Relaxed surfaces of NbV2Mn6 (I4/mmm)

Miller indices refer to the conventional cell with roughly a = 3.0 Å, c = 27.4 Å. A slab's termination, or an adsorbate's site, needn't be the most stable one. Unless it was free, the lattice is the bulk crystal's, which may come from another functional.

A (001) slab (12 Mn, 2 Nb and 4 V atoms, net moment 1.8 μB), relaxed in r2SCAN with the first 6 atoms held:
18
Lattice="3.0287 0 0 0 6.0573 0 0 0 27.1009" pbc="T T F"
Mn 1.514 1.514 11.832
Mn 1.514 4.543 11.832
Mn 0 0 13.389
Mn 0 3.029 13.389
V 1.514 1.514 14.833
V 1.514 4.543 14.833
Mn 0 0 7.391
Mn 0 3.029 7.391
Mn 1.514 1.514 8.928
Mn 1.514 4.543 8.928
V 0 0 10.388
V 0 3.029 10.388
Mn 0 0 16.304
Mn 0 3.029 16.304
Mn 1.514 1.514 17.8
Mn 1.514 4.543 17.8
Nb 0.001 0 19.6
Nb 3.028 3.029 19.6

A (110) slab (30 Mn, 5 Nb and 10 V atoms, net moment 5.4 μB), relaxed in r2SCAN:
45
Lattice="4.2832 0 0 -2.1416 14.2 0 0 0 23.3464" pbc="T T F"
Mn 0 6.316 7.345
V 0 9.362 7.347
V 2.142 4.859 7.355
Mn 2.142 7.906 7.353
Mn 0 3.391 7.452
Mn 2.142 10.817 7.459
Mn 2.142 1.815 7.556
Mn 0 12.377 7.593
Nb 2.142 13.967 7.91
Mn 2.142 3.48 9.539
V 0 4.925 9.52
Mn 2.142 6.329 9.468
Mn 0 7.877 9.465
V 2.142 9.291 9.522
Mn 0 10.732 9.548
Mn 0 1.996 9.608
Nb 2.142 0.068 9.714
Mn 2.142 12.256 9.676
Nb 0 0.003 11.673
Mn 2.142 2.017 11.673
Mn 0 3.494 11.673
V 2.142 4.939 11.673
Mn 0 6.347 11.673
Mn 2.142 7.85 11.673
V 0 9.269 11.673
Mn 2.142 10.705 11.673
Mn 0 12.236 11.673
Nb 2.142 0.068 13.632
Mn 0 1.996 13.739
Mn 2.142 12.256 13.671
Mn 2.142 3.48 13.808
V 0 4.925 13.827
V 2.142 9.291 13.824
Mn 0 10.732 13.798
Mn 2.142 6.329 13.879
Mn 0 7.877 13.881
Nb 2.142 13.967 15.436
Mn 2.142 1.815 15.791
Mn 0 12.377 15.754
Mn 0 3.391 15.895
Mn 2.142 10.817 15.887
V 2.142 4.859 15.991
Mn 0 6.316 16.002
Mn 2.142 7.906 15.993
V 0 9.362 16

A (109) slab (30 Mn, 5 Nb and 10 V atoms), relaxed in r2SCAN:
45
Lattice="3.0287 0 0 -1.5143 19.6822 0 0 0 23.9376" pbc="T T F"
V 0 4.627 7.315
Mn 0 0.216 7.443
Mn 1.514 2.452 7.379
Mn 1.514 6.728 7.36
Mn 0 8.878 7.518
V 0 17.751 7.624
Mn 1.514 15.653 7.863
Mn 0 13.45 7.954
Nb 1.514 11.123 8.102
Mn 1.514 4.607 9.385
V 0 2.489 9.467
Mn 0 6.746 9.508
Mn 1.514 0.378 9.592
Mn 1.514 17.88 9.694
V 0 15.775 9.941
Nb 1.514 9.133 9.989
Mn 1.514 13.657 10.125
Mn 0 11.533 10.349
Mn 1.514 2.546 11.525
Mn 0 4.705 11.53
V 0 0.426 11.696
Mn 0 18.03 11.904
Nb 1.514 7.098 11.969
Mn 1.514 15.849 12.032
V 0 13.77 12.239
Mn 0 9.492 12.406
Mn 1.514 11.651 12.411
Mn 0 2.664 13.587
Mn 1.514 0.54 13.811
Nb 1.514 5.064 13.948
V 1.514 18.104 13.995
Mn 0 15.999 14.241
Mn 1.514 13.819 14.343
Mn 0 7.452 14.429
V 0 11.708 14.469
Mn 1.514 9.591 14.552
Nb 1.514 3.075 15.833
Mn 0 0.747 15.982
Mn 0 18.226 16.073
V 1.514 16.128 16.312
Mn 0 5.32 16.422
Mn 0 13.981 16.493
Mn 1.514 7.469 16.577
V 0 9.571 16.622
Mn 1.514 11.746 16.556

A (107) slab (30 Mn, 5 Nb and 10 V atoms), relaxed in r2SCAN:
45
Lattice="3.0287 0 0 -1.5143 17.7202 0 0 0 26.6329" pbc="T T F"
Mn 0 4.934 7.263
V 1.514 2.849 7.662
Mn 0 0.73 8.105
Mn 0 16.255 8.487
Mn 0 11.662 8.655
Mn 1.514 9.519 8.809
V 0 7.407 9.012
Nb 1.514 13.97 8.951
Mn 1.514 5.321 9.369
Mn 0 3.146 9.693
V 1.514 1.07 10.163
Mn 1.514 16.723 10.618
Mn 0 9.809 10.925
Mn 1.514 7.664 11.062
Nb 1.514 12.236 11.087
Mn 0 14.655 11.129
V 0 5.594 11.433
Mn 1.514 3.541 11.832
Mn 0 1.398 12.236
V 0 17.099 12.718
Mn 0 8.049 13.191
Mn 1.514 15.028 13.158
Nb 1.514 10.473 13.316
Mn 0 12.896 13.441
Mn 1.514 5.918 13.475
V 0 3.846 13.914
Mn 1.514 1.828 14.397
Mn 1.514 17.405 14.8
V 0 15.352 15.2
Mn 0 6.291 15.504
Nb 1.514 8.71 15.545
Mn 1.514 13.282 15.57
Mn 0 11.137 15.705
Mn 1.514 4.223 16.014
V 0 2.156 16.469
Mn 1.514 0.08 16.939
Mn 1.514 15.625 17.263
V 0 13.539 17.62
Nb 1.514 6.976 17.681
Mn 1.514 11.427 17.822
Mn 0 9.284 17.977
Mn 0 4.69 18.145
Mn 1.514 2.496 18.528
V 0 0.376 18.97
Mn 0 16.012 19.369
